Relaxed structures from a DFT study of the gas-phase silylation Rh(hfac)(CO)2 + SiH4 → Rh(SiH3)(CO)2 + Hhfac; Hhfac: hexafluoroacetylacetone (enol), hfac: hexafluoroacetylacetonate

They can include metastable forms and fragments. Learned potentials proposed many of the starting structures.

The products' complex (7 C, 6 F, 5 H, 4 O, 1 Rh and 1 Si atoms, singlet), relaxed in ωB97X-D3(BJ):
24
pbc="F F F"
Rh -0.588 -0.794 0.244
C -2.136 0.242 -0.293
O -3.056 0.82 -0.614
C 0.547 -2.207 0.892
O 1.174 -3.09 1.232
O -0.259 2.221 -1.633
C 0.507 1.265 -1.689
C 1.029 0.547 -0.541
H 1.905 -0.086 -0.668
C 0.634 0.964 0.754
O -0.131 2.042 0.979
C 1.505 0.681 1.985
F 2.38 -0.316 1.757
F 2.216 1.775 2.289
F 0.766 0.354 3.05
C 0.922 0.785 -3.106
F 1.814 -0.219 -3.059
F -0.161 0.348 -3.765
F 1.464 1.794 -3.796
Si -2.249 -2.139 1.302
H -0.394 2.402 0.096
H -2.654 -3.239 0.379
H -1.754 -2.77 2.554
H -3.481 -1.381 1.651
